Relaxed structures: I4/mmm In(001) on Fm-3m ScB12(100)

5 cells of In(001) on 2 of ScB12(100), with [2-10] along [001]; the film is strained by +0.1% and +0.1% in the plane and +0.2% along its normal. The learned potential PET-MAD placed the film on the substrate, for up to three pairs of terminations. DFT then relaxed up to 6 Å on each side of the interface, with the rest of the substrate held and the rest of the film rigid, and the same atoms of each slab alone.

The interface (B72In25Sc6), relaxed in r2SCAN+rVV10:
103
Lattice="5.2314 5.2314 0 -5.2314 5.2314 0 0 0 34.56" pbc="T T F"
B -0.286 1.535 6.604
B -1.536 5.518 6.607
B 3.696 5.518 6.607
B -0.286 6.767 6.604
B -0.079 3.167 6.866
B -3.168 5.311 6.864
B 2.064 5.311 6.864
B -0.079 8.399 6.866
Sc -2.551 2.552 6.978
Sc -2.551 7.783 6.978
B 1.001 4.228 7.702
B 1.001 9.46 7.702
B -0.906 4.305 7.818
B -4.304 6.141 7.813
B 0.927 6.141 7.813
B -0.906 9.537 7.818
B -0.81 0.813 8.092
B -0.81 6.045 8.092
B -3.477 3.478 9.055
B -1.708 3.47 9.11
B 1.755 3.478 9.055
B -3.47 6.94 9.108
B 1.762 6.94 9.108
B -1.708 8.702 9.11
B -1.68 1.68 9.263
B -1.68 6.911 9.263
B 0.877 2.649 10.361
B -0.813 2.675 10.4
B -2.65 4.354 10.362
B 2.581 4.354 10.362
Sc 0.005 5.222 10.387
B -2.677 6.044 10.4
B 2.554 6.044 10.4
B -0.813 7.907 10.4
B 0.877 7.881 10.361
Sc 0.005 10.454 10.387
B -1.73 1.73 11.631
B 1.73 1.73 11.631
B -3.502 3.502 11.631
B -1.73 3.502 11.631
B 1.73 3.502 11.631
B 3.502 3.502 11.631
B -1.73 6.961 11.631
B 1.73 6.961 11.631
B 0.798 0.817 12.723
B 4.414 4.434 12.723
B -0.849 6.08 12.746
B 0.85 4.381 12.768
B -0.949 0.949 12.911
B -4.291 4.29 12.921
B -0.925 4.323 12.915
B 0.908 6.157 12.915
Sc -2.623 2.623 13.919
Sc 2.598 2.632 13.951
B 0.112 1.766 14.08
B 0.166 3.501 14.088
B 1.73 5.066 14.087
B 3.466 5.119 14.079
B -3.472 5.37 14.076
B -1.734 5.443 14.086
B -0.212 6.964 14.087
B -0.14 8.703 14.077
B -1.038 4.214 15.146
B 1.018 6.27 15.146
B 1.023 1.036 15.353
B 4.195 4.208 15.353
B -4.558 4.56 15.476
B 0.65 4.582 15.543
B -0.67 5.902 15.547
B 4.541 5.919 15.475
B -2.001 3.247 16.265
B 1.98 7.235 16.265
B 1.987 2.001 16.416
B 3.224 3.25 16.416
B -3.629 3.631 16.505
B 3.609 6.85 16.504
B 1.575 3.652 16.63
B -1.592 6.829 16.651
In -0.082 2.651 17.994
In -2.628 5.187 18.008
In 2.601 5.295 18.002
In 0.058 7.848 18.003
In -0.007 5.242 19.741
In 5.217 5.243 19.68
In -0.769 2.612 21.108
In 2.654 4.464 21.101
In -2.681 5.988 21.113
In 0.752 7.881 21.113
In 1.054 3.129 23.644
In -2.085 4.176 23.644
In 2.1 6.268 23.644
In -1.039 7.314 23.644
In 0.007 10.453 23.644
In -1.038 2.078 26.006
In 3.147 4.17 26.006
In 0.008 5.216 26.006
In -3.131 6.263 26.006
In 1.054 8.355 26.006
In 1.055 3.128 28.368
In -2.084 4.174 28.368
In 2.101 6.267 28.368
In -1.038 7.313 28.368
In 0.008 10.452 28.368

The strained slab of I4/mmm In(001) alone (In25), relaxed in r2SCAN+rVV10:
25
Lattice="5.2314 5.2314 0 -5.2314 5.2314 0 0 0 23.04" pbc="T T F"
In 0.972 3.05 6.458
In -2.167 4.094 6.463
In 2.018 6.186 6.467
In -1.119 7.235 6.467
In -0.072 10.371 6.461
In -1.11 2.015 8.941
In 3.073 4.107 8.943
In -0.066 5.152 8.944
In -3.206 6.201 8.941
In 0.981 8.293 8.946
In 1.017 3.13 11.514
In -2.122 4.176 11.514
In 5.202 5.222 11.514
In 2.063 6.269 11.514
In -1.076 7.315 11.514
In -1.075 2.078 13.875
In 3.11 4.171 13.875
In -0.029 5.217 13.875
In -3.167 6.263 13.875
In 1.018 8.356 13.875
In 1.018 3.129 16.238
In -2.121 4.175 16.238
In 5.203 5.221 16.238
In 2.064 6.267 16.238
In -1.075 7.314 16.238

The interface (B72In25Sc6), relaxed in r2SCAN+rVV10:
103
Lattice="5.2314 5.2314 0 -5.2314 5.2314 0 0 0 34.56" pbc="T T F"
B -0.99 4.23 6.67
B -4.647 4.646 6.743
B 0.585 4.646 6.743
B -4.228 6.223 6.675
B 1.003 6.223 6.675
B -0.99 9.461 6.67
B -0.583 5.811 6.769
B 4.648 5.811 6.769
B -1.966 3.26 7.498
B -3.256 7.198 7.499
B 1.975 7.198 7.499
B -1.966 8.491 7.498
B -1.581 1.583 7.749
B -3.641 3.64 7.713
B 1.591 3.64 7.713
B -1.581 6.814 7.749
B 0.857 2.583 8.914
B -0.845 2.667 8.916
B -2.588 4.377 8.914
B 2.644 4.377 8.914
B -2.67 6.077 8.915
B 2.562 6.077 8.915
B 0.857 7.814 8.914
B -0.845 7.898 8.916
Sc 0.003 5.222 9.146
Sc 0.003 10.453 9.146
B -1.742 1.743 10.17
B 1.714 1.714 10.174
B -3.479 3.48 10.191
B -1.713 3.518 10.173
B 1.753 3.48 10.191
B 3.518 3.518 10.173
B 1.714 6.945 10.174
B -1.742 6.974 10.17
B -0.886 0.886 11.384
B 0.886 0.886 11.384
B -4.345 4.345 11.384
B -0.886 4.345 11.384
B 0.886 4.345 11.384
B 4.345 4.345 11.384
B -0.886 6.117 11.384
B 0.886 6.117 11.384
Sc -2.615 2.615 12.428
B 0.032 1.795 12.62
Sc 2.611 2.618 12.643
B 3.436 5.2 12.619
B -3.434 5.266 12.618
B -0.037 8.667 12.622
B 0.022 3.486 12.67
B 1.746 5.204 12.674
B -1.744 5.264 12.674
B -0.027 6.977 12.671
B -0.976 0.979 13.776
B -4.252 4.251 13.771
B 4.41 4.42 13.919
B -4.408 6.044 13.915
B 0.976 4.247 13.96
B -0.741 4.492 14.014
B 0.743 5.972 14.015
B -0.972 6.216 13.965
B -1.943 1.953 14.8
B 1.949 8.511 14.798
B -1.618 3.617 15.232
B 3.557 3.578 15.207
B 1.62 6.847 15.235
B -3.559 6.887 15.201
B 1.71 3.49 15.33
B -1.708 6.971 15.334
Sc -0.001 0.002 16.121
B -1.008 2.281 16.223
B -2.93 4.212 16.243
Sc 0.006 5.223 16.212
B 2.935 6.25 16.24
B 1.008 8.186 16.22
B 0.665 2.405 16.348
B 2.735 4.584 16.316
B -2.733 5.877 16.303
B -0.663 8.062 16.346
In -2.606 2.605 18.436
In 0.798 1.885 18.785
In 1.813 4.781 18.768
In -1.706 5.573 18.841
In -0.653 8.478 18.817
In 3.898 5.917 20.91
In -3.741 4.555 21.11
In 0.74 6.68 21.318
In -0.569 3.734 21.382
In -2.576 7.861 21.449
In 0.26 1.586 23.989
In 1.306 4.724 23.989
In -1.832 5.771 23.989
In 2.353 7.863 23.989
In -0.786 8.91 23.989
In 2.354 2.626 26.351
In -0.785 3.673 26.351
In -3.924 4.719 26.351
In 3.4 5.765 26.351
In 0.261 6.812 26.351
In 0.262 1.584 28.713
In 1.308 4.723 28.713
In -1.831 5.769 28.713
In 2.354 7.862 28.713
In -0.785 8.908 28.713
